Relaxed crystal structures

Na4Ga3Ge3O12(BH4) (P-43n), relaxed in r2SCAN:
{"group": "P-43n", "cell": {"a": 9.098}, "sites": [["Na", "8e", 0.1676, 0.1676, 0.1676], ["Ga", "6c", 0.25, 0.5, 0], ["Ge", "6d", 0.25, 0, 0.5], ["H", "8e", 0.4224, 0.4224, 0.4224], ["B", "2a", 0, 0, 0], ["O", "24i", 0.0836, 0.362, 0.6452]]}

Na8GdGa5Ge6O24(BH4)2 (P-4), relaxed in r2SCAN:
{"group": "P-4", "cell": {"a": 9.183, "c": 9.168}, "sites": [["Gd", "1a", 0, 0, 0], ["Ga", "1b", 0, 0, 0.5], ["Ga", "4h", 0.7481, 0.5109, 0.7435], ["Ge", "1c", 0.5, 0.5, 0], ["Ge", "1d", 0.5, 0.5, 0.5], ["Ge", "4h", 0.737, -0.0124, 0.2633], ["B", "2g", 0, 0.5, 0.2387], ["Na", "4h", 0.6528, 0.1826, 0.9253], ["Na", "4h", 0.6742, 0.8387, 0.5926], ["H", "4h", 0.9268, 0.4196, 0.1613], ["H", "4h", 0.9199, 0.5735, 0.3157], ["O", "4h", 0.5938, 0.3733, 0.3919], ["O", "4h", 0.5683, 0.646, 0.1025], ["O", "4h", 0.1616, 0.1055, 0.1332], ["O", "4h", 0.1541, 0.9275, 0.3958], ["O", "4h", 0.8663, 0.6504, 0.826], ["O", "4h", 0.8624, 0.3772, 0.6494]]}

Na8GdGa5Ge6O24(BH4)2 (P-4), relaxed in PBE0:
{"group": "P-4", "cell": {"a": 9.229, "c": 9.206}, "sites": [["Gd", "1a", 0, 0, 0], ["Ga", "1b", 0, 0, 0.5], ["Ga", "4h", 0.7481, 0.5096, 0.7438], ["Ge", "1c", 0.5, 0.5, 0], ["Ge", "1d", 0.5, 0.5, 0.5], ["Ge", "4h", 0.7371, -0.0113, 0.263], ["B", "2g", 0, 0.5, 0.2387], ["Na", "4h", 0.6559, 0.1834, 0.9263], ["Na", "4h", 0.6747, 0.8356, 0.5904], ["H", "4h", 0.9254, 0.4215, 0.1615], ["H", "4h", 0.9218, 0.5749, 0.3154], ["O", "4h", 0.5903, 0.3719, 0.3927], ["O", "4h", 0.5672, 0.6448, 0.1027], ["O", "4h", 0.163, 0.1017, 0.1315], ["O", "4h", 0.1533, 0.929, 0.395], ["O", "4h", 0.8655, 0.6498, 0.8234], ["O", "4h", 0.8624, 0.3755, 0.652]]}

Na7EuGa6AlGe5O24(BH4)2 (P1), relaxed in r2SCAN:
{"group": "P1", "cell": {"a": 9.164, "b": 9.11, "c": 9.145, "alpha": 89.88, "beta": 89.83, "gamma": 89.69}, "sites": [["Eu", "1a", 0.1582, 0.1559, 0.1744], ["Na", "1a", 0.6762, 0.3225, 0.3357], ["Na", "1a", 0.8215, 0.8285, 0.1837], ["Na", "1a", 0.3315, 0.674, 0.3349], ["Na", "1a", 0.173, 0.8302, 0.8259], ["Na", "1a", 0.6705, 0.6733, 0.6673], ["Na", "1a", 0.8227, 0.1703, 0.823], ["Na", "1a", 0.3329, 0.3283, 0.666], ["Ga", "1a", 0.2521, 0.5042, -0.0029], ["Ga", "1a", -0.0073, 0.2504, 0.5118], ["Ga", "1a", 0.7498, 0.5004, 0.0023], ["Ga", "1a", -0.0015, 0.7513, 0.4993], ["Ga", "1a", 0.5053, 0.0017, 0.2539], ["Ga", "1a", 0.5057, -0.005, 0.7492], ["Ge", "1a", 0.2518, -0.004, 0.5058], ["Ge", "1a", 0.5013, 0.2512, -0.0023], ["Al", "1a", 0.7503, 0.001, 0.5019], ["Ge", "1a", 0.4992, 0.7501, 0.0025], ["Ge", "1a", 0.0005, 0.5, 0.251], ["Ge", "1a", 0.0006, 0.5025, 0.7527], ["H", "1a", 0.4243, 0.4206, 0.4224], ["H", "1a", 0.9112, 0.0677, 0.0696], ["H", "1a", 0.5782, 0.5752, 0.419], ["H", "1a", 0.0644, 0.911, 0.0713], ["H", "1a", 0.4239, 0.5784, 0.5743], ["H", "1a", 0.9129, 0.9131, 0.9139], ["H", "1a", 0.5786, 0.4229, 0.5769], ["H", "1a", 0.0682, 0.0675, 0.9184], ["B", "1a", -0.0121, -0.0113, -0.0079], ["B", "1a", 0.5014, 0.4993, 0.4982], ["O", "1a", 0.0845, 0.3656, 0.6475], ["O", "1a", 0.8666, 0.4178, 0.8609], ["O", "1a", 0.9176, 0.6379, 0.6461], ["O", "1a", 0.1377, 0.5865, 0.856], ["O", "1a", 0.0844, 0.6323, 0.3576], ["O", "1a", 0.86, 0.5809, 0.1495], ["O", "1a", 0.9308, 0.347, 0.3433], ["O", "1a", 0.1381, 0.4181, 0.1405], ["O", "1a", 0.6451, 0.08, 0.3616], ["O", "1a", 0.8638, 0.8687, 0.4199], ["O", "1a", 0.6454, 0.9158, 0.638], ["O", "1a", 0.8468, 0.1451, 0.5837], ["O", "1a", 0.3539, 0.0773, 0.6432], ["O", "1a", 0.155, 0.8498, 0.5805], ["O", "1a", 0.3394, 0.931, 0.3469], ["O", "1a", 0.1443, 0.1393, 0.4324], ["O", "1a", 0.3616, 0.6446, 0.0851], ["O", "1a", 0.4155, 0.8584, 0.869], ["O", "1a", 0.6362, 0.6439, 0.919], ["O", "1a", 0.5795, 0.851, 0.1426], ["O", "1a", 0.6369, 0.3544, 0.083], ["O", "1a", 0.581, 0.1457, 0.861], ["O", "1a", 0.358, 0.3521, 0.9184], ["O", "1a", 0.4168, 0.1444, 0.1347]]}

Na8GdGa6Ge5O24(CH4)(BH4) (P2), relaxed in r2SCAN:
{"group": "P2", "cell": {"a": 9.295, "b": 9.225, "c": 9.27, "beta": 90.19}, "sites": [["Gd", "1a", 0, -0.0044, 0], ["Ge", "1a", 0, 0.4969, 0], ["Ge", "2e", 0.5164, 0.7426, 0.749], ["Ge", "2e", 0.2526, 0.259, 0.5143], ["Ga", "1d", 0.5, 0.0011, 0.5], ["Ga", "1d", 0.5, 0.5007, 0.5], ["Ga", "2e", 0.9802, 0.2578, 0.7379], ["Ga", "2e", 0.2623, 0.7368, 0.9778], ["B", "1c", 0.5, 0.237, 0], ["C", "1b", 0, 0.7731, 0.5], ["Na", "2e", 0.2106, 0.954, 0.6756], ["Na", "2e", 0.343, 0.0693, 0.1866], ["Na", "2e", 0.8196, 0.5706, 0.7031], ["Na", "2e", 0.3179, 0.4082, 0.84], ["H", "2e", 0.4237, 0.16, 0.9237], ["H", "2e", 0.0613, 0.8416, 0.4263], ["H", "2e", 0.5761, 0.3137, 0.9239], ["H", "2e", 0.0732, 0.7049, 0.5625], ["O", "2e", 0.3687, 0.3857, 0.5944], ["O", "2e", 0.4047, 0.6183, 0.3705], ["O", "2e", 0.6565, 0.1077, 0.5588], ["O", "2e", 0.4432, 0.8928, 0.6563], ["O", "2e", 0.1086, 0.1183, 0.1643], ["O", "2e", 0.8444, 0.868, 0.1143], ["O", "2e", 0.9375, 0.4034, 0.1517], ["O", "2e", 0.848, 0.5916, 0.9399], ["O", "2e", 0.6522, 0.816, 0.8581], ["O", "2e", 0.143, 0.1844, 0.6481], ["O", "2e", 0.3868, 0.6499, 0.8488], ["O", "2e", 0.1492, 0.349, 0.3849]]}

Na8GdGa4AlGe6O24(BH4)2 (P-4), relaxed in r2SCAN:
{"group": "P-4", "cell": {"a": 9.148, "c": 9.187}, "sites": [["Gd", "1a", 0, 0, 0], ["Al", "1b", 0, 0, 0.5], ["Ga", "4h", 0.7482, 0.5126, 0.7425], ["Ge", "1c", 0.5, 0.5, 0], ["Ge", "1d", 0.5, 0.5, 0.5], ["Ge", "4h", 0.7394, -0.0146, 0.2646], ["B", "2g", 0, 0.5, 0.2382], ["Na", "4h", 0.6508, 0.1835, 0.928], ["Na", "4h", 0.6787, 0.8411, 0.5929], ["H", "4h", 0.9274, 0.4184, 0.1609], ["H", "4h", 0.9187, 0.5729, 0.3149], ["O", "4h", 0.5958, 0.3744, 0.3917], ["O", "4h", 0.5658, 0.6481, 0.1017], ["O", "4h", 0.1609, 0.1077, 0.1331], ["O", "4h", 0.1489, 0.9358, 0.3982], ["O", "4h", 0.8657, 0.6547, 0.823], ["O", "4h", 0.8618, 0.3776, 0.6487]]}

KNa7GdGa5Ge6O24(BH4)2 (P1), relaxed in r2SCAN:
{"group": "P1", "cell": {"a": 9.243, "b": 9.235, "c": 9.236, "alpha": 89.66, "beta": 89.92, "gamma": 89.71}, "sites": [["Gd", "1a", 0.0034, -0.0021, 0.004], ["Ga", "1a", 0.0023, 0.0001, 0.4992], ["Ga", "1a", 0.7498, 0.5119, 0.7439], ["Ga", "1a", 0.2535, 0.489, 0.745], ["Ga", "1a", 0.5102, 0.2526, 0.2604], ["Ga", "1a", 0.4895, 0.7479, 0.2595], ["Ge", "1a", 0.5001, 0.5014, 0.0026], ["Ge", "1a", 0.5018, 0.5, 0.5015], ["Ge", "1a", 0.7369, 0.9851, 0.266], ["Ge", "1a", 0.264, 0.0143, 0.263], ["Ge", "1a", 0.9915, 0.261, 0.734], ["Ge", "1a", 0.0142, 0.7368, 0.7394], ["B", "1a", 0.0003, 0.5011, 0.2392], ["B", "1a", 0.4665, 0.961, 0.7273], ["K", "1a", 0.627, 0.1611, 0.9055], ["Na", "1a", 0.3405, 0.8077, 0.9326], ["Na", "1a", 0.1855, 0.3484, 0.0721], ["Na", "1a", 0.8136, 0.6546, 0.072], ["Na", "1a", 0.6818, 0.8307, 0.5877], ["Na", "1a", 0.3192, 0.167, 0.5864], ["Na", "1a", 0.8382, 0.3225, 0.4109], ["Na", "1a", 0.1627, 0.675, 0.411], ["H", "1a", 0.9283, 0.4215, 0.162], ["H", "1a", 0.073, 0.5818, 0.1627], ["H", "1a", 0.3849, 0.0341, 0.8026], ["H", "1a", 0.5483, 0.8929, 0.8076], ["H", "1a", 0.9198, 0.5736, 0.3156], ["H", "1a", 0.0801, 0.4274, 0.3158], ["H", "1a", 0.5394, 0.042, 0.6517], ["H", "1a", 0.3973, 0.8789, 0.6525], ["O", "1a", 0.5925, 0.3715, 0.395], ["O", "1a", 0.4073, 0.6255, 0.3932], ["O", "1a", 0.3774, 0.408, 0.6124], ["O", "1a", 0.6311, 0.5907, 0.605], ["O", "1a", 0.5638, 0.6478, 0.1037], ["O", "1a", 0.4359, 0.3532, 0.1034], ["O", "1a", 0.6472, 0.4418, 0.8996], ["O", "1a", 0.3502, 0.5627, 0.9026], ["O", "1a", 0.1661, 0.1059, 0.1302], ["O", "1a", 0.8345, 0.8979, 0.1305], ["O", "1a", 0.1026, 0.8322, 0.874], ["O", "1a", 0.9057, 0.1528, 0.8612], ["O", "1a", 0.1524, 0.9281, 0.391], ["O", "1a", 0.8456, 0.0675, 0.3974], ["O", "1a", 0.9337, 0.8478, 0.6067], ["O", "1a", 0.0712, 0.1592, 0.5944], ["O", "1a", 0.866, 0.6513, 0.8233], ["O", "1a", 0.1372, 0.346, 0.8215], ["O", "1a", 0.6476, 0.1318, 0.1841], ["O", "1a", 0.3536, 0.8694, 0.177], ["O", "1a", 0.8611, 0.3742, 0.6541], ["O", "1a", 0.1387, 0.6227, 0.6528], ["O", "1a", 0.373, 0.141, 0.3503], ["O", "1a", 0.627, 0.856, 0.3506]]}
